Relaxed structures: Fm-3m CaO(100) on Fm-3m MgO(100)

4 cells of CaO(100) on 5 of MgO(100), with [01-1] along [01-3]; the film is strained by −2.4% and −2.4% in the plane and +1.4% along its normal. The learned potential PET-MAD placed the film on the substrate, for up to three pairs of terminations. DFT then relaxed up to 6 Å on each side of the interface, with the rest of the substrate held and the rest of the film rigid, and the same atoms of each slab alone.

The interface (32 Ca, 45 Mg and 77 O atoms), relaxed in r2SCAN+rVV10:
154
Lattice="2.9591 5.9181 0 -5.9181 2.9591 0 0 0 50.4" pbc="T T F"
O -1.482 1.479 6.897
Mg -2.962 2.959 6.913
Mg -0.003 2.959 6.913
O -4.441 4.438 6.897
O -1.482 4.438 6.897
O 1.477 4.438 6.897
Mg -2.962 5.918 6.913
Mg -0.003 5.918 6.913
Mg 2.956 5.918 6.913
O -1.482 7.397 6.897
Mg -1.482 1.479 9.001
O -2.962 2.958 9.02
O -0.003 2.959 9.02
Mg -4.441 4.439 9.001
Mg -1.482 4.439 9.001
Mg 1.477 4.439 9.001
O -2.962 5.918 9.02
O -0.003 5.918 9.02
O 2.956 5.918 9.02
Mg -1.482 7.397 9.001
O -1.481 1.479 11.113
Mg -2.961 2.959 11.095
Mg -0.002 2.959 11.095
O -4.44 4.438 11.113
O -1.481 4.438 11.113
O 1.478 4.438 11.113
Mg -2.961 5.918 11.095
Mg -0.002 5.918 11.095
Mg 2.957 5.918 11.095
O -1.481 7.397 11.113
O 0 0 13.195
Mg -1.48 1.48 13.195
O -2.959 2.959 13.195
O 0 2.959 13.195
Mg -4.439 4.439 13.195
Mg -1.48 4.439 13.195
Mg 1.48 4.439 13.195
O -2.959 5.918 13.195
O 0 5.918 13.195
Mg -1.48 7.398 13.195
Mg 0 0 15.288
O -1.48 1.48 15.288
Mg -2.959 2.959 15.288
Mg 0 2.959 15.288
O -4.439 4.439 15.288
O -1.48 4.439 15.288
O 1.48 4.439 15.288
Mg -2.959 5.918 15.288
Mg 0 5.918 15.288
O -1.48 7.398 15.288
O 0 0 17.38
Mg -1.48 1.48 17.38
O -2.959 2.959 17.38
O 0 2.959 17.38
Mg -4.439 4.439 17.38
Mg -1.48 4.439 17.38
Mg 1.48 4.439 17.38
O -2.959 5.918 17.38
O 0 5.918 17.38
Mg -1.48 7.398 17.38
O -1.475 1.476 19.48
Mg -2.951 2.959 19.48
Mg -0.007 2.96 19.48
O -4.439 4.439 19.486
O -1.483 4.442 19.48
O 1.477 4.434 19.48
Mg -2.958 5.926 19.48
Mg 0.001 5.918 19.475
O -1.475 7.402 19.48
Mg -2.959 8.869 19.48
Mg -1.497 1.446 21.593
O -2.938 2.96 21.576
O -0.019 2.961 21.579
Mg -4.439 4.439 21.561
Mg -1.459 4.473 21.593
Mg 1.447 4.457 21.594
O -2.958 5.937 21.578
O 0.002 5.917 21.565
Mg -1.444 7.378 21.593
O -2.959 8.857 21.577
Mg -0.026 2.932 23.619
Mg -2.935 2.988 23.61
O -4.44 4.438 23.618
Mg -2.984 5.941 23.616
Mg -2.928 8.85 23.614
O -1.438 1.451 23.758
O 1.453 4.397 23.769
O -1.518 4.471 23.766
O -1.445 7.437 23.757
Mg 0.009 5.923 24.077
O 0.038 5.928 26.284
Ca -0.71 0.815 26.562
Ca -3.72 2.215 26.563
Ca 0.852 3.724 26.55
Ca -2.16 5.121 26.557
O -1.43 2.968 26.661
O -4.391 4.449 26.674
O -2.916 7.411 26.662
O -0.716 0.748 28.964
O -3.651 2.208 28.964
Ca -1.432 2.969 28.975
O 0.784 3.73 28.966
Ca -4.393 4.45 28.975
O -2.152 5.19 28.965
Ca 0.045 5.927 28.99
Ca -2.915 7.407 28.976
Ca -0.693 0.75 31.392
Ca -3.652 2.229 31.392
O -1.433 2.969 31.392
Ca 0.786 3.709 31.392
O -4.392 4.449 31.392
Ca -2.173 5.189 31.392
O 0.046 5.928 31.392
O -2.913 7.408 31.392
O -0.693 0.75 33.823
O -3.652 2.229 33.823
Ca -1.433 2.969 33.823
O 0.786 3.709 33.823
Ca -4.392 4.449 33.823
O -2.173 5.189 33.823
Ca 0.046 5.928 33.823
Ca -2.913 7.408 33.823
Ca -0.693 0.75 36.254
Ca -3.652 2.229 36.254
O -1.433 2.969 36.254
Ca 0.786 3.709 36.254
O -4.392 4.449 36.254
Ca -2.173 5.189 36.254
O 0.046 5.928 36.254
O -2.913 7.408 36.254
O -0.693 0.75 38.685
O -3.652 2.229 38.685
Ca -1.433 2.969 38.685
O 0.786 3.709 38.685
Ca -4.392 4.449 38.685
O -2.173 5.189 38.685
Ca 0.046 5.928 38.685
Ca -2.913 7.408 38.685
Ca -0.693 0.75 41.102
Ca -3.652 2.23 41.102
O -1.433 2.97 41.088
Ca 0.786 3.709 41.102
O -4.392 4.449 41.088
Ca -2.173 5.189 41.102
O 0.046 5.929 41.088
O -2.913 7.409 41.088
O -0.693 0.749 43.465
O -3.652 2.228 43.465
Ca -1.433 2.969 43.506
O 0.786 3.708 43.465
Ca -4.391 4.448 43.506
O -2.173 5.187 43.465
Ca 0.047 5.928 43.506
Ca -2.912 7.407 43.506

The strained slab of Fm-3m CaO(100) alone (32 Ca and 32 O atoms), relaxed in r2SCAN+rVV10:
64
Lattice="2.9591 5.9181 0 -5.9181 2.9591 0 0 0 30.24" pbc="T T F"
Ca -0.686 0.75 6.665
Ca -3.645 2.23 6.664
O -1.425 2.969 6.69
Ca 0.794 3.709 6.664
O -4.385 4.449 6.69
Ca -2.165 5.189 6.665
O 0.054 5.928 6.69
O -2.905 7.408 6.69
O -0.686 0.75 9.049
O -3.645 2.23 9.049
O 0.794 3.709 9.049
O -2.165 5.189 9.049
Ca -1.426 2.969 9.06
Ca -4.385 4.449 9.06
Ca 0.054 5.929 9.06
Ca -2.905 7.408 9.06
Ca -0.686 0.75 11.475
Ca -3.645 2.23 11.475
O -1.426 2.97 11.475
Ca 0.794 3.709 11.475
O -4.385 4.449 11.475
Ca -2.166 5.189 11.475
O 0.054 5.929 11.475
O -2.905 7.408 11.475
O -0.686 0.75 13.906
O -3.645 2.23 13.906
Ca -1.426 2.97 13.906
O 0.794 3.709 13.906
Ca -4.385 4.449 13.906
O -2.166 5.189 13.906
Ca 0.054 5.929 13.906
Ca -2.905 7.408 13.906
Ca -0.686 0.75 16.337
Ca -3.645 2.23 16.337
O -1.426 2.97 16.337
Ca 0.794 3.709 16.337
O -4.385 4.449 16.337
Ca -2.166 5.189 16.337
O 0.054 5.929 16.337
O -2.905 7.408 16.337
O -0.686 0.75 18.768
O -3.645 2.23 18.768
Ca -1.426 2.97 18.768
O 0.794 3.709 18.768
Ca -4.385 4.449 18.768
O -2.166 5.189 18.768
Ca 0.054 5.929 18.768
Ca -2.905 7.408 18.768
Ca -0.686 0.751 21.186
Ca -3.645 2.23 21.186
O -1.426 2.97 21.171
Ca 0.794 3.71 21.186
O -4.385 4.45 21.171
Ca -2.165 5.189 21.186
O 0.054 5.929 21.171
O -2.905 7.409 21.171
O -0.686 0.749 23.548
O -3.645 2.228 23.548
O 0.794 3.708 23.548
O -2.165 5.188 23.548
Ca -1.425 2.969 23.589
Ca -4.384 4.448 23.589
Ca 0.055 5.928 23.589
Ca -2.904 7.407 23.589
